Relaxed structures from a DFT study of Ge on Ga's site next to interstitial H in GaN (P63mc)

They can include metastable forms, forms that only their symmetry keeps from distorting, and reference structures, such as a clean host or a free molecule. Many lattices were held, and may come from another functional. Learned potentials proposed many of the starting structures, and made any amorphous part.

A supercell with the defect (35 Ga, 1 Ge, 1 H and 36 N atoms), relaxed in r2SCAN:
73
Lattice="-7.9599 2.7574 5.1846 7.9599 -2.7574 5.1846 4.7759 8.2721 5.1846" pbc="T T T"
N -0.002 1.851 1.955
Ga -1.586 0.925 2.59
Ga 1.595 0.972 2.611
N 6.358 -1.827 4.539
N -1.58 0.925 4.542
N 4.769 0.921 4.544
N -3.173 3.693 4.541
N 0.01 3.677 4.549
N 1.599 0.934 4.556
N 3.21 3.694 4.561
Ga 4.774 -0.908 5.175
Ga 0.009 1.841 5.198
Ga 6.378 1.812 5.174
Ga -3.153 1.865 5.175
Ga 3.191 1.853 5.2
Ga -1.581 4.6 5.181
Ga 1.606 4.594 5.193
Ga 4.835 4.618 5.204
Ga 3.154 7.375 5.181
H 6.365 5.591 5.847
N 4.791 -0.909 7.121
N -3.188 1.842 7.128
N 6.37 1.846 7.131
N -4.766 4.608 7.145
N -1.588 4.582 7.128
N 1.584 4.594 7.145
N 0.002 7.357 7.127
N 3.184 7.356 7.135
N 0.01 1.824 7.155
N 3.17 1.824 7.158
N 4.739 4.58 7.171
N 7.988 4.584 7.166
N 6.364 7.421 7.16
Ga 0.014 9.203 7.729
Ga -1.596 0.919 7.772
Ga 1.592 0.882 7.803
Ga 4.782 0.927 7.774
Ga 7.96 0.931 7.779
Ga -3.183 3.681 7.779
Ga 0.001 3.668 7.782
Ga 3.162 3.663 7.795
Ga 6.366 3.686 7.773
Ga 9.565 3.67 7.785
Ga -4.763 6.444 7.791
Ga -1.588 6.424 7.758
Ga 1.585 6.435 7.782
Ga 4.765 6.427 7.785
Ga 7.966 6.43 7.781
N 0.017 3.635 9.735
N 3.16 3.648 9.746
N 6.365 3.679 9.728
N 9.549 3.674 9.737
N -1.584 6.378 9.689
N 1.568 6.441 9.733
N 4.765 6.432 9.73
N 7.956 6.439 9.726
N -3.227 9.249 9.671
N 0.045 9.246 9.673
N 1.595 0.77 9.784
Ga 0.012 1.796 10.376
Ga 3.174 1.802 10.382
Ga 1.583 4.597 10.378
Ga 4.762 4.581 10.361
Ga 7.955 4.595 10.36
Ga -0.051 7.375 10.384
Ga 3.163 7.355 10.358
Ga 6.362 7.36 10.353
Ge -1.592 9.897 10.437
N 1.599 4.593 12.33
N 4.779 4.598 12.314
N 6.37 7.345 12.299
N 3.176 7.36 12.303
Ga 4.768 6.445 12.912

A supercell with the defect (35 Ga, 1 Ge, 1 H and 36 N atoms), relaxed in HSE06:
73
Lattice="-7.9599 2.7574 5.1846 7.9599 -2.7574 5.1846 4.7759 8.2721 5.1846" pbc="T T T"
N -0.002 1.851 1.956
Ga -1.586 0.925 2.589
Ga 1.595 0.972 2.61
N 6.358 -1.828 4.539
N -1.582 0.925 4.543
N 4.769 0.921 4.545
N -3.174 3.692 4.542
N 0.009 3.678 4.549
N 1.598 0.934 4.556
N 3.208 3.693 4.56
Ga 4.774 -0.908 5.174
Ga 0.008 1.841 5.197
Ga 6.377 1.813 5.174
Ga -3.156 1.864 5.174
Ga 3.191 1.853 5.199
Ga -1.582 4.6 5.18
Ga 1.605 4.595 5.192
Ga 4.833 4.618 5.203
Ga 3.156 7.375 5.18
H 6.365 5.592 5.865
N 4.79 -0.91 7.122
N -3.188 1.842 7.129
N 6.369 1.846 7.132
N -4.767 4.608 7.146
N -1.588 4.582 7.129
N 1.584 4.594 7.146
N 0.002 7.357 7.127
N 3.184 7.356 7.135
N 0.01 1.824 7.155
N 3.171 1.824 7.158
N 4.739 4.58 7.172
N 7.989 4.584 7.166
N 6.365 7.423 7.156
Ga 0.014 9.202 7.729
Ga -1.595 0.918 7.771
Ga 1.592 0.882 7.801
Ga 4.782 0.926 7.774
Ga 7.96 0.931 7.778
Ga -3.182 3.681 7.778
Ga 0.001 3.668 7.781
Ga 3.162 3.663 7.794
Ga 6.366 3.686 7.772
Ga 9.565 3.67 7.784
Ga -4.763 6.444 7.789
Ga -1.588 6.424 7.758
Ga 1.585 6.434 7.781
Ga 4.765 6.426 7.782
Ga 7.966 6.429 7.779
N 0.016 3.636 9.735
N 3.161 3.648 9.746
N 6.365 3.679 9.729
N 9.551 3.674 9.738
N -1.585 6.38 9.69
N 1.57 6.441 9.733
N 4.766 6.433 9.728
N 7.956 6.439 9.725
N 0.04 9.248 9.675
N -3.222 9.25 9.674
N 1.595 0.77 9.785
Ga 0.011 1.797 10.376
Ga 3.175 1.802 10.382
Ga 1.583 4.596 10.377
Ga 4.763 4.581 10.36
Ga 7.955 4.595 10.359
Ga -0.051 7.374 10.383
Ga 3.164 7.355 10.357
Ga 6.362 7.36 10.352
Ge -1.592 9.899 10.437
N 1.599 4.593 12.331
N 4.779 4.599 12.314
N 6.37 7.345 12.299
N 3.177 7.359 12.304
Ga 4.769 6.445 12.913

A supercell with the defect (35 Ga, 1 Ge, 1 H and 36 N atoms), relaxed in PBEsol:
73
Lattice="-7.9599 2.7574 5.1846 7.9599 -2.7574 5.1846 4.7759 8.2721 5.1846" pbc="T T T"
N -0.003 1.853 1.955
Ga -1.586 0.926 2.589
Ga 1.595 0.976 2.614
N 6.358 -1.827 4.538
N -1.58 0.925 4.541
N 4.768 0.922 4.544
N -3.174 3.692 4.541
N 0.009 3.678 4.548
N 1.599 0.935 4.558
N 3.207 3.692 4.559
Ga 4.774 -0.908 5.174
Ga 0.008 1.841 5.199
Ga 6.377 1.812 5.174
Ga -3.153 1.864 5.175
Ga 3.19 1.853 5.201
Ga -1.583 4.6 5.181
Ga 1.604 4.593 5.193
Ga 4.829 4.615 5.202
Ga 3.153 7.375 5.18
H 6.365 5.585 5.875
N 4.791 -0.909 7.12
N -3.188 1.842 7.128
N 6.369 1.847 7.131
N -4.766 4.608 7.145
N -1.588 4.583 7.128
N 1.584 4.593 7.145
N 0.003 7.356 7.126
N 3.184 7.357 7.134
N 0.009 1.825 7.155
N 3.171 1.824 7.158
N 4.738 4.58 7.17
N 7.989 4.584 7.164
N 6.365 7.426 7.166
Ga 0.015 9.202 7.728
Ga -1.595 0.919 7.772
Ga 1.593 0.883 7.801
Ga 4.782 0.927 7.774
Ga 7.959 0.932 7.779
Ga -3.182 3.681 7.778
Ga 0.001 3.668 7.782
Ga 3.162 3.663 7.796
Ga 6.366 3.688 7.771
Ga 9.566 3.669 7.785
Ga -4.763 6.444 7.789
Ga -1.588 6.425 7.758
Ga 1.586 6.434 7.78
Ga 4.766 6.427 7.783
Ga 7.966 6.43 7.78
N 0.017 3.637 9.734
N 3.161 3.648 9.746
N 6.364 3.679 9.727
N 9.549 3.673 9.737
N -1.584 6.38 9.69
N 1.57 6.439 9.732
N 4.766 6.432 9.728
N 7.957 6.439 9.725
N -3.23 9.245 9.67
N 0.048 9.242 9.672
N 1.595 0.774 9.782
Ga 0.011 1.797 10.376
Ga 3.174 1.802 10.382
Ga 1.583 4.595 10.377
Ga 4.762 4.581 10.361
Ga 7.954 4.595 10.359
Ga -0.047 7.372 10.382
Ga 3.164 7.354 10.356
Ga 6.362 7.36 10.352
Ge -1.592 9.898 10.438
N 1.599 4.593 12.33
N 4.779 4.598 12.313
N 6.371 7.345 12.299
N 3.176 7.36 12.302
Ga 4.768 6.445 12.911

A supercell with the defect (35 Ga, 1 Ge, 1 H and 36 N atoms), relaxed in RPBE:
73
Lattice="-7.9599 2.7574 5.1846 7.9599 -2.7574 5.1846 4.7759 8.2721 5.1846" pbc="T T T"
N -0.003 1.854 1.955
Ga -1.585 0.925 2.59
Ga 1.595 0.979 2.615
N 6.358 -1.827 4.538
N -1.58 0.925 4.542
N 4.768 0.922 4.544
N -3.174 3.694 4.541
N 0.009 3.677 4.549
N 1.599 0.935 4.558
N 3.208 3.693 4.56
Ga 4.773 -0.908 5.174
Ga 0.008 1.842 5.2
Ga 6.378 1.811 5.174
Ga -3.153 1.865 5.175
Ga 3.191 1.854 5.202
Ga -1.582 4.601 5.18
Ga 1.605 4.593 5.193
Ga 4.831 4.616 5.202
Ga 3.154 7.375 5.182
H 6.365 5.588 5.874
N 4.792 -0.909 7.12
N -3.189 1.842 7.128
N 6.369 1.848 7.13
N -4.765 4.609 7.145
N -1.588 4.582 7.128
N 1.583 4.593 7.145
N 0.003 7.356 7.126
N 3.185 7.356 7.135
N 0.01 1.824 7.157
N 3.17 1.823 7.159
N 4.735 4.579 7.171
N 7.992 4.583 7.165
N 6.364 7.429 7.164
Ga 0.015 9.202 7.727
Ga -1.596 0.918 7.771
Ga 1.592 0.881 7.804
Ga 4.782 0.927 7.774
Ga 7.958 0.933 7.779
Ga -3.182 3.681 7.778
Ga 0 3.668 7.783
Ga 3.16 3.662 7.797
Ga 6.366 3.689 7.769
Ga 9.568 3.668 7.786
Ga -4.762 6.444 7.79
Ga -1.587 6.425 7.757
Ga 1.586 6.434 7.78
Ga 4.768 6.427 7.782
Ga 7.964 6.43 7.778
N 0.018 3.634 9.735
N 3.159 3.647 9.747
N 6.364 3.68 9.726
N 9.549 3.673 9.738
N -1.584 6.379 9.689
N 1.569 6.44 9.732
N 4.766 6.431 9.728
N 7.956 6.439 9.724
N -3.228 9.247 9.669
N 0.046 9.244 9.672
N 1.595 0.767 9.785
Ga 0.013 1.795 10.376
Ga 3.172 1.801 10.382
Ga 1.583 4.596 10.378
Ga 4.761 4.58 10.359
Ga 7.954 4.595 10.358
Ga -0.047 7.373 10.382
Ga 3.163 7.354 10.355
Ga 6.362 7.36 10.351
Ge -1.592 9.898 10.438
N 1.599 4.593 12.33
N 4.78 4.598 12.312
N 6.371 7.345 12.297
N 3.177 7.36 12.301
Ga 4.769 6.445 12.91
